Relaxed structures: R-3 Pd20Te7(01-12) on Imma MgB7(010)

1 cell of Pd20Te7(01-12) on 2 of MgB7(010), with [01-1-1] along [001]; the film is strained by +3.5% and +0.2% in the plane and −2.4% along its normal. The learned potential PET-MAD placed the film on the substrate, for up to three pairs of terminations. DFT then relaxed up to 6 Å on each side of the interface, with the rest of the substrate held and the rest of the film rigid, and the same atoms of each slab alone.

The strained slab of R-3 Pd20Te7(01-12) alone (60 Pd and 21 Te atoms), relaxed in r2SCAN+rVV10:
81
Lattice="0 8.0925 0 -11.909 0 0 0 0 28" pbc="T T F"
Pd -9.48 5.444 7.109
Te -8.085 1.485 7.446
Te -0.675 3.272 7.849
Pd -1.9 0.299 8.047
Pd -7.325 4.03 8.002
Pd -2.434 5.586 8.076
Pd -7.189 7.078 8.109
Pd -3.213 2.696 8.349
Te -4.882 4.738 8.38
Pd -10.122 8.042 8.379
Pd -9.951 2.989 8.686
Pd -11.633 5.628 8.769
Pd -4.454 7.455 8.799
Pd -5.819 1.928 8.964
Te -9 5.818 9.532
Pd -0.193 1.551 9.851
Pd -8.092 0.672 10.085
Te -1.452 7.013 10.145
Pd -1.599 4.086 10.25
Pd -6.173 5.861 10.451
Pd -3.013 1.092 10.559
Pd -7.775 3.443 10.624
Pd -4.437 3.628 10.849
Te -5.583 0.342 11.023
Pd -10.871 4.386 11.142
Pd -10.844 7.367 11.053
Te -9.966 1.911 11.406
Pd -3.586 6.426 11.612
Pd -8.324 6.523 12.144
Te -2.092 2.793 12.4
Pd -1.153 0.246 12.637
Pd -7.594 1.17 12.748
Te -6.399 4.393 12.677
Pd -1.204 5.416 12.709
Pd -4.294 1.358 13.106
Pd -8.969 3.729 13.132
Te -10.575 5.874 13.404
Pd -5.752 6.959 13.381
Pd -10.353 0.518 13.589
Pd -3.889 4.315 13.624
Pd -11.714 3.186 13.77
Te -3.011 7.032 14.264
Pd -6.208 2.782 14.75
Pd -2.131 1.654 14.902
Pd -7.575 5.447 14.936
Te -7.363 0.091 15.117
Pd -0.277 7.099 15.143
Pd -8.96 2.244 15.385
Pd -1.72 4.604 15.417
Pd -4.827 0.545 15.818
Te -11.531 1.572 15.847
Pd -10.338 4.8 15.778
Pd -4.872 5.717 15.886
Te -3.954 3.128 16.193
Pd -9.48 7.772 16.759
Pd -2.46 7.614 16.851
Te -8.088 4.074 17.086
Pd -7.008 1.601 17.32
Te -0.447 5.627 17.495
Pd -6.952 6.703 17.46
Pd -1.593 2.324 17.678
Pd -10.327 2.719 17.824
Pd -2.975 4.827 17.969
Pd -11.858 0.1 18.091
Pd -5.763 4.071 18.215
Pd -4.289 1.618 18.385
Pd -9.853 5.479 18.442
Te -4.489 7.057 18.48
Te -8.926 8.02 19.43
Pd -0.291 4.067 19.568
Pd -1.936 6.747 19.618
Pd -6.38 0.34 19.712
Pd -8.062 2.752 19.7
Pd -7.553 5.641 19.99
Te -1.294 1.196 20.186
Pd -2.893 3.231 20.159
Pd -10.674 1.749 20.309
Pd -4.628 5.351 20.351
Pd -11.128 6.85 20.421
Te -5.498 2.783 20.602
Te -9.895 4.317 20.94

The interface (224 B, 32 Mg, 60 Pd and 21 Te atoms), relaxed in r2SCAN+rVV10:
337
Lattice="0 8.0925 0 -11.909 0 0 0 0 50.4" pbc="T T F"
Mg -7.411 1.989 7.649
Mg -1.456 1.989 7.649
Mg -5.974 5.217 8.12
Mg -0.02 5.217 8.12
B -8.909 4.261 8.633
B -2.955 4.261 8.633
B -5.965 7.854 8.562
B -0.011 7.854 8.562
B -11.88 3.065 8.875
B -5.925 3.065 8.875
B -8.952 0.984 9.02
B -2.997 0.984 9.02
B -11.883 1.389 9.321
B -5.928 1.389 9.321
B -8.94 2.672 9.323
B -2.985 2.672 9.323
B -7.411 0.346 9.417
B -1.456 0.346 9.417
B -10.451 0.353 9.413
B -4.497 0.353 9.413
B -10.388 3.699 9.418
B -7.455 3.698 9.448
B -4.434 3.699 9.418
B -1.501 3.698 9.448
B -9.858 5.392 9.611
B -7.998 5.39 9.621
B -3.904 5.392 9.611
B -2.043 5.39 9.621
B -10.96 6.776 9.635
B -6.895 6.773 9.642
B -5.006 6.776 9.635
B -0.94 6.773 9.642
B -10.977 1.325 10.906
B -6.882 1.327 10.917
B -5.022 1.325 10.906
B -0.928 1.327 10.917
B -9.859 2.719 10.918
B -7.999 2.719 10.936
B -3.904 2.719 10.918
B -2.045 2.719 10.936
B -10.394 4.409 11.08
B -7.463 4.406 11.096
B -4.439 4.409 11.08
B -1.508 4.406 11.096
B -8.93 5.47 11.133
B -2.976 5.47 11.133
B -5.954 6.676 11.147
B 0.001 6.676 11.147
B -10.438 7.732 11.081
B -7.427 7.734 11.087
B -4.483 7.732 11.081
B -1.473 7.734 11.087
B -11.907 4.97 11.766
B -5.953 4.97 11.766
B -8.931 7.168 11.771
B -2.977 7.168 11.771
B -11.908 0.204 11.983
B -5.953 0.204 11.983
B -8.932 3.841 11.984
B -2.978 3.841 11.984
Mg -8.932 1.097 12.849
Mg -2.977 1.097 12.849
Mg -5.955 2.95 12.849
Mg 0 2.95 12.849
Mg -10.42 6.069 12.849
Mg -7.443 6.069 12.849
Mg -4.466 6.069 12.849
Mg -1.489 6.069 12.849
B -5.955 0.198 13.72
B 0 0.198 13.72
B -8.932 3.848 13.72
B -2.977 3.848 13.72
B -5.955 4.98 13.977
B 0 4.98 13.977
B -8.932 7.159 13.977
B -2.977 7.159 13.977
B -10.403 4.408 14.639
B -7.461 4.408 14.639
B -4.448 4.408 14.639
B -1.506 4.408 14.639
B -8.932 5.473 14.592
B -2.977 5.473 14.592
B -5.955 6.666 14.592
B 0 6.666 14.592
B -10.438 7.731 14.639
B -7.426 7.731 14.639
B -4.483 7.731 14.639
B -1.471 7.731 14.639
B -10.982 1.322 14.787
B -6.881 1.322 14.787
B -5.027 1.322 14.787
B -0.927 1.322 14.787
B -9.859 2.724 14.787
B -8.005 2.724 14.787
B -3.904 2.724 14.787
B -2.05 2.724 14.787
B -9.859 5.368 16.12
B -8.005 5.368 16.12
B -3.904 5.368 16.12
B -2.05 5.368 16.12
B -10.982 6.771 16.12
B -6.881 6.771 16.12
B -5.027 6.771 16.12
B -0.927 6.771 16.12
B -10.438 0.361 16.268
B -7.426 0.361 16.268
B -4.483 0.361 16.268
B -1.471 0.361 16.268
B -5.955 1.427 16.314
B 0 1.427 16.314
B -8.932 2.619 16.314
B -2.977 2.619 16.314
B -10.403 3.685 16.268
B -7.461 3.685 16.268
B -4.448 3.685 16.268
B -1.506 3.685 16.268
B -8.932 0.934 16.93
B -2.977 0.934 16.93
B -5.955 3.113 16.93
B 0 3.113 16.93
B -8.932 4.244 17.186
B -2.977 4.244 17.186
B -5.955 7.894 17.186
B 0 7.894 17.186
Mg -10.42 2.023 18.057
Mg -7.443 2.023 18.057
Mg -4.466 2.023 18.057
Mg -1.489 2.023 18.057
Mg -5.955 5.143 18.057
Mg 0 5.143 18.057
Mg -8.932 6.996 18.057
Mg -2.977 6.996 18.057
B -8.932 4.244 18.928
B -2.977 4.244 18.928
B -5.955 7.894 18.928
B 0 7.894 18.928
B -8.932 0.934 19.185
B -2.977 0.934 19.185
B -5.955 3.113 19.185
B 0 3.113 19.185
B -10.438 0.361 19.847
B -7.426 0.361 19.847
B -4.484 0.361 19.847
B -1.471 0.361 19.847
B -5.955 1.427 19.8
B 0 1.427 19.8
B -8.932 2.619 19.8
B -2.977 2.619 19.8
B -10.403 3.685 19.847
B -7.461 3.685 19.847
B -4.448 3.685 19.847
B -1.506 3.685 19.847
B -9.859 5.368 19.995
B -8.005 5.368 19.995
B -3.904 5.368 19.995
B -2.05 5.368 19.995
B -10.982 6.771 19.995
B -6.881 6.771 19.995
B -5.027 6.771 19.995
B -0.927 6.771 19.995
B -10.982 1.322 21.328
B -6.881 1.322 21.328
B -5.027 1.322 21.328
B -0.927 1.322 21.328
B -9.859 2.724 21.328
B -8.005 2.724 21.328
B -3.904 2.724 21.328
B -2.05 2.724 21.328
B -10.403 4.408 21.476
B -7.461 4.408 21.476
B -4.448 4.408 21.476
B -1.506 4.408 21.476
B -8.932 5.473 21.522
B -2.977 5.473 21.522
B -5.955 6.666 21.522
B 0 6.666 21.522
B -10.438 7.731 21.476
B -7.426 7.731 21.476
B -4.483 7.731 21.476
B -1.471 7.731 21.476
B -5.955 4.98 22.138
B 0 4.98 22.138
B -8.932 7.159 22.138
B -2.977 7.159 22.138
B -5.955 0.198 22.394
B 0 0.198 22.394
B -8.932 3.848 22.394
B -2.977 3.848 22.394
Mg -8.932 1.097 23.265
Mg -2.977 1.097 23.265
Mg -5.955 2.95 23.265
Mg 0 2.95 23.265
Mg -10.42 6.069 23.265
Mg -7.443 6.069 23.265
Mg -4.466 6.069 23.265
Mg -1.489 6.069 23.265
B -5.935 0.215 24.147
B -8.954 3.823 24.134
B -2.983 3.814 24.137
B 0.001 0.206 24.155
B -5.955 4.969 24.363
B -0.005 4.974 24.392
B -8.934 7.157 24.377
B -2.974 7.152 24.409
B -7.473 4.404 25.005
B -4.457 4.382 25.044
B -1.513 4.384 25.041
B -8.946 5.449 24.976
B -2.981 5.439 24.987
B -11.904 6.665 25.017
B -5.944 6.664 24.985
B -7.41 7.72 25.006
B -10.422 4.398 25.065
B -10.434 7.733 25.065
B -4.478 7.727 25.079
B -1.464 7.723 25.071
B -10.992 1.32 25.244
B -6.875 1.321 25.211
B -0.929 1.31 25.235
B -9.888 2.72 25.227
B -8 2.718 25.195
B -3.906 2.699 25.237
B -2.053 2.7 25.221
B -5.016 1.315 25.256
B -3.926 5.347 26.49
B -2.028 5.34 26.49
B -9.866 5.353 26.512
B -7.986 5.352 26.455
B -6.898 6.734 26.466
B -5.026 6.734 26.521
B -0.929 6.743 26.532
B -10.969 6.751 26.535
B -7.421 0.343 26.617
B -7.453 3.687 26.625
B -10.464 0.36 26.732
B -1.469 0.357 26.721
B -8.908 2.657 26.729
B -10.4 3.686 26.749
B -4.438 3.662 26.697
B -1.508 3.651 26.671
B -4.505 0.332 26.759
B -5.985 1.342 26.824
B -0.016 1.382 26.804
B -2.969 2.611 26.788
B -8.873 1.021 27.178
B -5.997 3.07 27.186
B -0.038 3.025 27.3
B -2.953 0.979 27.387
B -8.873 4.242 27.541
B -2.977 4.247 27.536
B -6.026 7.814 27.549
B -0.01 7.864 27.585
Mg -8.88 6.991 27.96
Mg -2.899 6.879 28.138
Mg -4.549 1.98 28.709
Mg -10.155 2.157 28.706
Pd -7.28 1.806 28.906
Te -0.932 2.906 29.518
Te -5.719 4.708 29.548
Pd -6.695 7.297 29.502
Pd -8.357 4.181 29.635
Pd -11.794 0.057 29.699
Pd -3.078 4.453 29.682
Pd -0.559 5.528 29.698
Pd -2.564 0.882 29.801
Te -9.975 6.074 30.362
Pd -4.265 6.904 30.511
Pd -9.073 0.497 30.572
Pd -10.682 3.486 30.968
Pd -5.051 2.758 31.262
Te -1.851 7.011 31.506
Te -6.259 0.353 31.922
Pd -6.402 5.512 31.917
Pd -0.891 1.632 31.951
Pd -7.815 2.631 31.958
Pd -0.844 4.65 32.398
Pd -11.02 7.313 32.419
Pd -9.117 5.142 32.699
Pd -3.764 0.581 32.777
Te -10.264 1.705 32.804
Pd -3.779 5.597 32.918
Te -2.885 3.085 33.174
Pd -8.359 7.872 33.41
Pd -1.296 7.804 34.048
Te -6.94 4.081 34.098
Pd -5.995 1.494 34.446
Te -11.24 5.641 34.486
Pd -6.046 6.664 34.517
Pd -0.527 2.419 34.557
Pd -9.136 2.607 34.915
Pd -1.902 4.978 34.941
Pd -10.594 0.115 35.19
Te -3.508 7.123 35.213
Pd -3.286 1.766 35.398
Pd -8.731 5.564 35.433
Pd -4.646 4.434 35.578
Te -7.853 0.188 36.073
Pd -11.05 4.031 36.559
Pd -6.973 2.903 36.711
Pd -0.508 6.696 36.745
Te -0.296 1.34 36.926
Pd -5.119 0.255 36.952
Pd -1.893 3.493 37.194
Pd -6.562 5.853 37.226
Pd -9.669 1.794 37.627
Pd -3.271 6.049 37.587
Te -4.464 2.821 37.656
Pd -9.714 6.966 37.694
Te -8.779 4.407 37.962
Pd -2.452 0.894 38.483
Pd -7.287 0.758 38.703
Te -0.971 5.307 38.892
Pd -11.901 2.828 39.172
Te -5.274 6.86 39.325
Pd -11.855 7.954 39.28
Pd -6.415 3.567 39.494
Pd -3.226 3.959 39.629
Pd -7.828 6.081 39.776
Pd -4.761 1.351 39.91
Pd -9.213 3.019 40.085
Te -9.39 0.211 40.205
Pd -10.639 5.479 40.205
Pd -2.744 6.719 40.232
Te -1.784 1.266 41.155
Pd -5.045 5.281 41.394
Pd -0.908 4.113 41.547
Pd -6.556 7.803 41.527
Pd -11.166 1.621 41.603
Pd -0.527 7.024 41.882
Te -5.979 2.399 42.046
Pd -7.64 4.427 41.954
Pd -3.88 0.066 42.236
Pd -3.462 3.053 42.163
Pd -9.17 6.745 42.211
Pd -8.471 1.574 42.321
Te -10.212 4.071 42.485
Te -2.768 5.642 42.794

The strained slab of R-3 Pd20Te7(01-12) alone (60 Pd and 21 Te atoms), relaxed in r2SCAN+rVV10:
81
Lattice="0 8.0925 0 -11.909 0 0 0 0 26.88" pbc="T T F"
Te -1.056 2.811 6.653
Te -5.565 4.478 7.046
Pd -6.698 1.671 7.206
Pd -7.217 6.872 7.215
Pd -0.068 0.342 7.31
Pd -0.295 5.381 7.287
Pd -8.131 4.006 7.533
Te -9.716 6.09 7.497
Pd -3.072 1.25 7.628
Pd -4.507 6.798 7.944
Pd -9.235 0.658 7.956
Pd -2.873 4.286 7.962
Pd -10.695 3.176 8.117
Te -1.97 7.061 8.471
Pd -5.037 2.858 9.096
Te -6.292 0.193 9.249
Pd -1.034 1.896 9.293
Pd -6.475 5.375 9.426
Pd -10.962 7.117 9.603
Pd -7.852 2.373 9.731
Pd -0.602 4.605 9.863
Pd -9.299 4.88 10.018
Pd -3.849 0.522 10.241
Te -10.418 1.59 10.187
Pd -3.83 5.618 10.355
Te -2.887 3.152 10.607
Pd -8.396 7.703 10.788
Pd -1.323 7.656 11.067
Te -6.927 4.046 11.571
Pd -5.994 1.493 11.813
Pd -0.527 2.417 11.924
Te -11.24 5.64 11.853
Pd -6.046 6.663 11.885
Pd -9.136 2.605 12.282
Pd -1.902 4.976 12.308
Pd -10.594 0.113 12.557
Te -3.507 7.121 12.58
Pd -3.286 1.765 12.765
Pd -8.73 5.562 12.8
Pd -4.646 4.433 12.946
Te -7.853 0.187 13.44
Pd -11.05 4.029 13.926
Pd -6.973 2.901 14.078
Pd -0.508 6.694 14.112
Pd -5.118 0.253 14.319
Te -0.296 1.338 14.293
Pd -1.893 3.491 14.561
Pd -6.562 5.851 14.593
Pd -9.668 1.792 14.994
Te -4.464 2.819 15.023
Pd -3.271 6.047 14.954
Pd -9.714 6.965 15.062
Te -8.778 4.406 15.329
Pd -2.452 0.892 15.85
Pd -7.286 0.756 16.07
Te -0.97 5.306 16.26
Pd -11.9 2.827 16.539
Pd -11.854 7.952 16.647
Te -5.274 6.859 16.692
Pd -6.415 3.566 16.861
Pd -3.225 3.957 16.997
Pd -7.828 6.079 17.144
Pd -4.761 1.35 17.277
Pd -9.212 3.018 17.452
Te -9.389 0.209 17.572
Pd -10.638 5.478 17.573
Pd -2.743 6.718 17.599
Te -1.783 1.264 18.522
Pd -5.045 5.28 18.761
Pd -0.908 4.112 18.915
Pd -6.556 7.801 18.894
Pd -11.166 1.619 18.971
Pd -0.527 7.022 19.249
Pd -7.64 4.426 19.322
Te -5.978 2.398 19.414
Pd -3.462 3.051 19.531
Pd -3.88 0.065 19.603
Pd -9.169 6.744 19.578
Pd -8.471 1.572 19.688
Te -10.212 4.069 19.852
Te -2.768 5.641 20.161

The interface (224 B, 32 Mg, 60 Pd and 21 Te atoms), relaxed in r2SCAN+rVV10:
337
Lattice="0 8.0925 0 -11.909 0 0 0 0 50.4" pbc="T T F"
Mg -7.411 1.989 7.459
Mg -1.456 1.989 7.459
Mg -5.974 5.217 7.93
Mg -0.02 5.217 7.93
B -8.909 4.261 8.443
B -2.955 4.261 8.443
B -5.965 7.854 8.372
B -0.011 7.854 8.372
B -11.88 3.065 8.685
B -5.925 3.065 8.685
B -8.952 0.984 8.83
B -2.997 0.984 8.83
B -11.883 1.389 9.131
B -5.928 1.389 9.131
B -8.94 2.672 9.133
B -2.985 2.672 9.133
B -7.411 0.346 9.227
B -1.456 0.346 9.227
B -10.451 0.353 9.223
B -4.497 0.353 9.223
B -10.388 3.699 9.228
B -4.434 3.699 9.228
B -7.455 3.698 9.258
B -1.501 3.698 9.258
B -9.858 5.392 9.421
B -7.998 5.39 9.431
B -3.904 5.392 9.421
B -2.043 5.39 9.431
B -10.96 6.776 9.445
B -5.006 6.776 9.445
B -6.895 6.773 9.452
B -0.94 6.773 9.452
B -10.977 1.325 10.716
B -6.882 1.327 10.727
B -5.022 1.325 10.716
B -0.928 1.327 10.727
B -9.859 2.719 10.728
B -7.999 2.719 10.746
B -3.904 2.719 10.728
B -2.045 2.719 10.746
B -10.394 4.409 10.89
B -7.463 4.406 10.906
B -4.439 4.409 10.89
B -1.508 4.406 10.906
B -8.93 5.47 10.943
B -2.976 5.47 10.943
B -10.438 7.732 10.891
B -7.427 7.734 10.897
B -4.483 7.732 10.891
B -1.473 7.734 10.897
B -5.954 6.676 10.957
B 0.001 6.676 10.957
B -11.907 4.97 11.576
B -5.953 4.97 11.576
B -8.931 7.168 11.581
B -2.977 7.168 11.581
B -11.908 0.204 11.793
B -5.953 0.204 11.793
B -8.932 3.841 11.794
B -2.978 3.841 11.794
Mg -8.932 1.097 12.659
Mg -2.977 1.097 12.659
Mg -5.955 2.95 12.659
Mg 0 2.95 12.659
Mg -10.42 6.069 12.659
Mg -7.443 6.069 12.659
Mg -4.466 6.069 12.659
Mg -1.489 6.069 12.659
B -5.955 0.198 13.53
B 0 0.198 13.53
B -8.932 3.848 13.53
B -2.977 3.848 13.53
B -5.955 4.98 13.787
B 0 4.98 13.787
B -8.932 7.159 13.787
B -2.977 7.159 13.787
B -10.403 4.408 14.449
B -7.461 4.408 14.449
B -4.448 4.408 14.449
B -1.506 4.408 14.449
B -8.932 5.473 14.402
B -2.977 5.473 14.402
B -5.955 6.666 14.402
B 0 6.666 14.402
B -10.438 7.731 14.449
B -7.426 7.731 14.449
B -4.483 7.731 14.449
B -1.471 7.731 14.449
B -10.982 1.322 14.597
B -6.881 1.322 14.597
B -5.027 1.322 14.597
B -0.927 1.322 14.597
B -9.859 2.724 14.597
B -8.005 2.724 14.597
B -3.904 2.724 14.597
B -2.05 2.724 14.597
B -9.859 5.368 15.93
B -8.005 5.368 15.93
B -3.904 5.368 15.93
B -2.05 5.368 15.93
B -10.982 6.771 15.93
B -6.881 6.771 15.93
B -5.027 6.771 15.93
B -0.927 6.771 15.93
B -10.438 0.361 16.078
B -7.426 0.361 16.078
B -4.483 0.361 16.078
B -1.471 0.361 16.078
B -5.955 1.427 16.124
B 0 1.427 16.124
B -8.932 2.619 16.124
B -2.977 2.619 16.124
B -10.403 3.685 16.078
B -7.461 3.685 16.078
B -4.448 3.685 16.078
B -1.506 3.685 16.078
B -8.932 0.934 16.74
B -2.977 0.934 16.74
B -5.955 3.113 16.74
B 0 3.113 16.74
B -8.932 4.244 16.996
B -2.977 4.244 16.996
B -5.955 7.894 16.996
B 0 7.894 16.996
Mg -10.42 2.023 17.867
Mg -7.443 2.023 17.867
Mg -4.466 2.023 17.867
Mg -1.489 2.023 17.867
Mg -5.955 5.143 17.867
Mg 0 5.143 17.867
Mg -8.932 6.996 17.867
Mg -2.977 6.996 17.867
B -8.932 4.244 18.738
B -2.977 4.244 18.738
B -5.955 7.894 18.738
B 0 7.894 18.738
B -8.932 0.934 18.995
B -2.977 0.934 18.995
B -5.955 3.113 18.995
B 0 3.113 18.995
B -5.955 1.427 19.61
B 0 1.427 19.61
B -8.932 2.619 19.61
B -2.977 2.619 19.61
B -10.438 0.361 19.657
B -7.426 0.361 19.657
B -4.484 0.361 19.657
B -1.471 0.361 19.657
B -10.403 3.685 19.657
B -7.461 3.685 19.657
B -4.448 3.685 19.657
B -1.506 3.685 19.657
B -9.859 5.368 19.805
B -8.005 5.368 19.805
B -3.904 5.368 19.805
B -2.05 5.368 19.805
B -10.982 6.771 19.805
B -6.881 6.771 19.805
B -5.027 6.771 19.805
B -0.927 6.771 19.805
B -10.982 1.322 21.137
B -6.881 1.322 21.137
B -5.027 1.322 21.137
B -0.927 1.322 21.137
B -9.859 2.724 21.137
B -8.005 2.724 21.137
B -3.904 2.724 21.137
B -2.05 2.724 21.137
B -10.403 4.408 21.286
B -7.461 4.408 21.286
B -4.448 4.408 21.286
B -1.506 4.408 21.286
B -8.932 5.473 21.332
B -2.977 5.473 21.332
B -5.955 6.666 21.332
B 0 6.666 21.332
B -10.438 7.731 21.286
B -7.426 7.731 21.286
B -4.483 7.731 21.286
B -1.471 7.731 21.286
B -5.955 4.98 21.948
B 0 4.98 21.948
B -8.932 7.159 21.948
B -2.977 7.159 21.948
B -5.955 0.198 22.204
B 0 0.198 22.204
B -8.932 3.848 22.204
B -2.977 3.848 22.204
Mg -8.932 1.097 23.075
Mg -2.977 1.097 23.075
Mg -5.955 2.95 23.075
Mg 0 2.95 23.075
Mg -10.42 6.069 23.075
Mg -7.443 6.069 23.075
Mg -4.466 6.069 23.075
Mg -1.489 6.069 23.075
B -2.979 3.821 23.934
B -11.903 0.209 23.958
B -5.947 0.217 23.963
B -8.951 3.826 23.95
B -5.958 4.973 24.175
B 0 4.974 24.197
B -8.93 7.157 24.212
B -2.973 7.158 24.197
B -7.473 4.402 24.832
B -4.45 4.393 24.83
B -1.511 4.39 24.839
B -2.976 5.446 24.777
B -8.943 5.451 24.807
B -11.901 6.666 24.82
B -5.946 6.666 24.809
B -10.42 4.398 24.882
B -10.434 7.731 24.876
B -7.414 7.722 24.866
B -4.478 7.737 24.868
B -1.463 7.727 24.865
B -10.987 1.32 25.045
B -5.019 1.322 25.038
B -0.927 1.313 25.031
B -9.884 2.719 25.043
B -8.007 2.713 25.012
B -3.904 2.71 25.023
B -2.052 2.707 25.021
B -6.871 1.324 25.053
B -7.984 5.348 26.298
B -2.029 5.343 26.279
B -9.864 5.352 26.343
B -3.914 5.357 26.273
B -6.863 6.735 26.32
B -5.004 6.742 26.322
B -0.931 6.745 26.322
B -7.462 3.674 26.443
B -10.971 6.747 26.352
B -7.384 0.347 26.51
B -10.453 0.35 26.532
B -4.484 0.358 26.517
B -1.468 0.361 26.507
B -4.433 3.687 26.467
B -1.52 3.665 26.472
B -5.953 1.379 26.632
B -0.02 1.377 26.598
B -8.912 2.637 26.555
B -2.972 2.629 26.578
B -10.398 3.682 26.565
B -8.872 1.003 27.033
B -5.976 3.11 26.966
B -0.056 3.029 27.061
B -2.958 0.987 27.15
B -2.993 4.264 27.341
B -8.876 4.206 27.362
B -5.923 7.824 27.408
B -0.022 7.866 27.381
Mg -8.841 6.981 27.846
Mg -2.88 6.86 27.88
Mg -4.562 2.079 28.437
Mg -10.325 1.99 28.458
Pd -7.317 1.026 28.851
Te -5.886 4.527 29.276
Te -1.208 2.759 29.35
Pd -5.227 7.173 29.439
Pd -8.437 3.764 29.453
Pd -3.215 4.572 29.5
Pd -0.585 5.384 29.502
Pd -0.204 8.084 29.472
Pd -2.903 0.695 29.623
Te -10.005 5.734 30.072
Pd -9.494 0.252 30.358
Pd -10.91 3.19 30.736
Pd -5.431 2.533 30.994
Te -2.243 6.742 31.162
Te -6.735 0.113 31.391
Pd -6.808 5.361 31.591
Pd -1.286 1.434 31.739
Pd -8.226 2.323 31.819
Pd -1.273 4.322 32.031
Pd -11.442 6.938 32.03
Pd -4.21 0.262 32.367
Pd -9.455 4.865 32.447
Pd -4.156 5.376 32.379
Te -10.703 1.346 32.561
Te -3.362 2.833 32.853
Pd -8.716 7.528 33.074
Pd -1.679 7.584 33.716
Te -7.275 3.848 33.794
Pd -6.462 1.191 33.979
Te -11.627 5.333 34.164
Pd -6.351 6.414 34.191
Pd -0.904 2.261 34.304
Pd -9.498 2.346 34.578
Pd -2.264 4.717 34.603
Te -3.87 6.862 34.876
Pd -10.956 7.947 34.852
Pd -3.648 1.506 35.061
Pd -9.092 5.303 35.096
Pd -5.008 4.173 35.241
Te -8.215 8.02 35.736
Pd -11.412 3.77 36.222
Pd -7.335 2.642 36.374
Pd -0.87 6.435 36.408
Te -0.658 1.079 36.589
Pd -5.48 8.086 36.615
Pd -2.255 3.232 36.856
Pd -6.924 5.592 36.889
Pd -3.633 5.788 37.25
Pd -10.03 1.533 37.29
Te -4.826 2.56 37.319
Pd -10.076 6.705 37.357
Te -9.157 4.139 37.684
Pd -2.888 0.444 37.841
Pd -7.681 0.456 38.414
Te -1.296 5.058 38.58
Pd -0.365 2.579 38.859
Te -5.637 6.54 38.978
Pd -0.391 7.686 38.957
Pd -6.794 3.211 39.164
Pd -3.452 3.543 39.377
Pd -5.056 1.023 39.507
Pd -8.165 5.779 39.48
Pd -9.641 2.777 39.777
Pd -3.126 6.42 39.896
Te -9.809 7.945 39.9
Pd -11.062 5.338 40.088
Te -2.197 1.14 40.503
Pd -5.373 4.946 41.025
Pd -6.753 7.488 41.214
Pd -11.506 1.319 41.294
Pd -1.242 3.843 41.365
Pd -7.946 4.071 41.636
Te -6.263 2.063 41.679
Pd -1.026 6.903 41.656
Pd -8.747 1.24 41.905
Pd -9.293 6.45 41.942
Pd -3.818 2.858 42.02
Pd -4.072 8.012 41.955
Te -10.52 3.728 42.192
Te -3.142 5.452 42.507
Pd -1.754 1.291 42.98

The strained slab of R-3 Pd20Te7(01-12) alone (60 Pd and 21 Te atoms), relaxed in r2SCAN+rVV10:
81
Lattice="0 8.0925 0 -11.909 0 0 0 0 28" pbc="T T F"
Te -1.356 2.627 7.007
Te -5.757 4.202 7.404
Pd -0.194 0.161 7.565
Pd -6.658 1.651 7.588
Pd -0.603 5.183 7.697
Pd -8.355 3.823 7.811
Te -10.007 5.814 7.755
Pd -3.608 1.206 7.986
Pd -9.348 0.259 8.326
Pd -3.202 4.086 8.31
Pd -4.869 6.601 8.282
Pd -10.943 2.928 8.377
Te -2.315 7.013 8.534
Te -6.775 8.02 9.441
Pd -1.376 1.558 9.542
Pd -5.464 2.88 9.724
Pd -6.898 5.353 9.66
Pd -11.319 6.879 9.865
Pd -8.284 2.185 9.954
Pd -0.863 4.231 10.195
Pd -9.631 4.696 10.274
Te -10.769 1.328 10.442
Pd -4.356 0.295 10.533
Pd -4.224 5.363 10.652
Te -3.155 2.882 10.908
Pd -1.827 7.288 11.137
Pd -8.768 7.402 11.088
Te -7.296 3.82 11.798
Pd -6.522 1.212 12.027
Te -11.584 5.422 12.136
Pd -0.843 2.103 12.222
Pd -6.397 6.431 12.241
Pd -9.505 2.335 12.551
Pd -2.271 4.706 12.576
Te -3.877 6.851 12.849
Pd -10.963 7.936 12.825
Pd -3.655 1.495 13.034
Pd -9.099 5.292 13.068
Pd -5.015 4.162 13.214
Te -8.222 8.009 13.709
Pd -11.419 3.759 14.195
Pd -7.342 2.631 14.347
Pd -0.877 6.424 14.38
Te -0.665 1.068 14.562
Pd -5.487 8.075 14.588
Pd -2.262 3.221 14.829
Pd -6.931 5.581 14.862
Pd -3.64 5.777 15.223
Pd -10.037 1.522 15.263
Te -4.833 2.549 15.292
Pd -10.083 6.694 15.33
Te -9.164 4.128 15.656
Pd -2.895 0.433 15.814
Pd -7.688 0.445 16.387
Te -1.302 5.048 16.552
Pd -0.372 2.568 16.832
Pd -0.398 7.675 16.93
Te -5.644 6.529 16.951
Pd -6.801 3.2 17.137
Pd -3.459 3.532 17.35
Pd -5.063 1.012 17.48
Pd -8.172 5.768 17.453
Pd -9.648 2.767 17.75
Pd -3.133 6.41 17.869
Te -9.816 7.934 17.873
Pd -11.069 5.327 18.061
Te -2.204 1.129 18.476
Pd -5.38 4.935 18.997
Pd -6.76 7.477 19.187
Pd -11.513 1.308 19.267
Pd -1.249 3.832 19.337
Pd -7.953 4.06 19.609
Pd -1.033 6.892 19.628
Te -6.27 2.053 19.652
Pd -8.754 1.23 19.878
Pd -9.3 6.439 19.915
Pd -4.079 8.001 19.928
Pd -3.825 2.848 19.993
Te -10.526 3.717 20.165
Te -3.149 5.441 20.48
Pd -1.761 1.28 20.953
